Relaxed structures from a DFT study of OH adsorbed on amorphous HfO2 with 6.7 OH per nm²

They can include metastable forms and reference structures, such as a clean host or a free molecule. Learned potentials proposed many of the starting structures, and made any amorphous part.

A slab (H15Hf28O64, net moment 1 μB), relaxed in r2SCAN+rVV10 with the first 49 atoms held:
107
Lattice="11.0452 0 0 -0.3012 10.8186 0 0 0 30" pbc="T T F"
H 3.936 6.808 5
O 4.146 7.473 5.655
H 0.503 1.544 6.021
H 2.618 3.776 6.006
O 1.034 0.885 6.479
O 1.971 3.436 6.627
H 6.892 8.544 6.691
O 1.544 9.102 6.869
O 9.528 8.735 7.066
Hf 3.057 7.979 7.209
H 4.377 10.627 7.22
O 2.018 6.307 7.3
O 4.565 9.685 7.311
O 6.901 8.257 7.61
Hf -0.088 9.996 7.559
O 10.165 4.413 7.75
Hf 2.333 1.742 7.914
O 4.261 1.958 7.916
Hf 1.026 4.792 7.981
H 6.879 6.044 7.958
O 9.872 0.572 8.287
O 6.962 5.309 8.578
O 7.571 2.533 8.751
Hf 8.725 8.243 8.782
O 1.72 0.124 8.932
Hf 5.617 9.168 9.042
O 1.548 3.061 9.13
Hf 8.717 4.309 9.109
O 3.958 7.954 9.117
Hf 5.618 2.347 9.356
O 9.403 6.454 9.389
O 10.53 9.066 9.431
O 5.564 0.263 9.567
Hf 8.797 1.012 9.78
O 7.66 9.826 9.836
O 0.983 5.385 9.872
O 5.046 4.194 9.951
O 6.887 7.56 9.973
O 9.74 2.813 10.215
Hf 6.206 5.764 10.69
O 1.466 8.172 10.661
Hf 0.733 10.249 10.7
Hf -0.152 6.857 10.828
Hf 0.517 3.438 10.92
O 7.726 4.499 10.956
O 4.279 2.079 11.061
O 6.846 1.814 11.203
Hf 3.387 7.977 11.179
O 5.192 9.052 11.168
O 10.099 0.257 11.239
O 4.17 6.106 11.323
O 0.836 1.399 11.352
O 10.275 5.053 11.549
O 2.795 10.177 11.543
Hf 5.186 0.32 11.643
Hf 4.013 4.026 11.784
O 9.401 8.137 11.776
Hf 7.36 8.656 11.766
O 2.116 3.649 12.153
O 6.722 6.85 12.475
O 6.749 10.456 12.458
Hf 7.495 3.099 12.632
O 5.769 4.179 12.628
O 0.437 9.893 12.743
O 0.385 6.852 12.889
O -0.074 3.182 13.023
O 3.045 8.053 13.211
Hf 10.86 1.089 13.278
O 8.867 1.671 13.266
O 4.507 0.077 13.538
Hf 10.231 5.112 13.551
Hf 2.301 10.028 13.723
O 1.831 1.138 13.843
O 8.284 4.671 13.796
Hf 10.182 8.555 13.76
O 7.923 8.729 13.845
H 5.806 4.84 13.917
O 3.207 5.121 13.948
O 6.56 1.821 14.087
Hf 7.915 0.096 14.155
Hf 1.805 3.236 14.263
Hf 1.953 6.737 14.348
O 3.88 2.814 14.444
Hf 7.429 6.664 14.394
O 9.626 10.456 14.456
O 9.468 6.803 14.6
O 0.753 5.049 14.779
O 5.886 5.291 14.833
O 1.012 8.561 14.839
Hf 4.942 1.272 15.114
O 0.059 2.239 15.212
O 3.149 10.597 15.7
Hf 4.209 4.607 15.791
O 6.28 10.677 15.751
H 0.292 1.687 15.965
O 6.686 7.58 16.004
O 3.029 6.441 16.099
H 6.192 9.753 16.051
O 2.373 3.611 16.309
H 2.598 10.537 16.484
O 5.133 2.761 16.632
H 6.107 7.064 16.586
H 1.677 4.129 16.725
H 3.238 6.881 16.926
H 5.732 2.807 17.378
O 4.904 5.476 17.488
H 5.514 5.095 18.12

A slab (H15Hf28O64, net moment 1 μB), relaxed in r2SCAN+rVV10 with the first 49 atoms held:
107
Lattice="11.0452 0 0 -0.3012 10.8186 0 0 0 30" pbc="T T F"
H 3.936 6.808 5
O 4.146 7.473 5.655
H 0.503 1.544 6.021
H 2.618 3.776 6.006
O 1.034 0.885 6.479
O 1.971 3.436 6.627
H 6.892 8.544 6.691
O 1.544 9.102 6.869
O 9.528 8.735 7.066
Hf 3.057 7.979 7.209
H 4.377 10.627 7.22
O 2.018 6.307 7.3
O 4.565 9.685 7.311
O 6.901 8.257 7.61
Hf -0.088 9.996 7.559
O 10.165 4.413 7.75
Hf 2.333 1.742 7.914
O 4.261 1.958 7.916
Hf 1.026 4.792 7.981
H 6.879 6.044 7.958
O 9.872 0.572 8.287
O 6.962 5.309 8.578
O 7.571 2.533 8.751
Hf 8.725 8.243 8.782
O 1.72 0.124 8.932
Hf 5.617 9.168 9.042
O 1.548 3.061 9.13
Hf 8.717 4.309 9.109
O 3.958 7.954 9.117
Hf 5.618 2.347 9.356
O 9.403 6.454 9.389
O 10.53 9.066 9.431
O 5.564 0.263 9.567
Hf 8.797 1.012 9.78
O 7.66 9.826 9.836
O 0.983 5.385 9.872
O 5.046 4.194 9.951
O 6.887 7.56 9.973
O 9.74 2.813 10.215
Hf 6.206 5.764 10.69
O 1.466 8.172 10.661
Hf 0.733 10.249 10.7
Hf -0.152 6.857 10.828
Hf 0.517 3.438 10.92
O 7.726 4.499 10.956
O 4.279 2.079 11.061
O 6.846 1.814 11.203
Hf 3.387 7.977 11.179
O 5.192 9.052 11.168
O 10.113 0.26 11.212
O 4.154 6.106 11.32
O 0.868 1.421 11.358
O 2.743 10.161 11.525
O 10.317 5.012 11.587
Hf 5.259 0.325 11.674
Hf 4.02 4.008 11.768
O 9.402 8.135 11.784
Hf 7.34 8.695 11.814
O 2.093 3.642 12.136
O 6.708 6.868 12.49
O 6.724 10.448 12.548
O 5.762 4.215 12.603
Hf 7.465 3.073 12.67
O 0.428 9.897 12.728
O 0.383 6.841 12.897
Hf 10.778 1.035 13.145
O 8.853 1.666 13.248
O 3.027 8.093 13.234
O -0.087 3.138 13.262
O 4.325 0.21 13.46
Hf 10.218 5.12 13.585
Hf 2.242 10.036 13.724
O 8.277 4.662 13.802
Hf 10.153 8.539 13.764
H 5.78 4.86 13.886
O 3.172 5.119 13.922
O 7.951 8.708 13.893
O 6.485 1.822 14.044
O 1.535 1.223 14.113
Hf 1.86 3.317 14.204
Hf 7.95 0.153 14.412
O 3.857 2.818 14.387
Hf 7.418 6.671 14.404
Hf 1.944 6.763 14.365
O 9.676 10.451 14.405
O 9.468 6.784 14.629
O 0.748 5.045 14.825
O 5.86 5.292 14.812
O 0.987 8.553 14.844
Hf 4.91 1.23 15.103
O 5.918 10.424 15.496
O 3.038 10.613 15.666
Hf 4.224 4.578 15.783
H 5.878 9.497 15.793
O 6.623 7.563 15.998
O 3.048 6.43 16.087
O 8.332 1.093 16.151
O 2.352 3.586 16.281
H 9.218 1.319 16.435
H 2.427 10.623 16.407
O 5.162 2.75 16.579
H 6.081 7.034 16.602
H 1.712 4.154 16.724
H 3.254 6.858 16.922
H 5.99 2.786 17.068
O 4.891 5.414 17.492
H 5.403 4.965 18.165
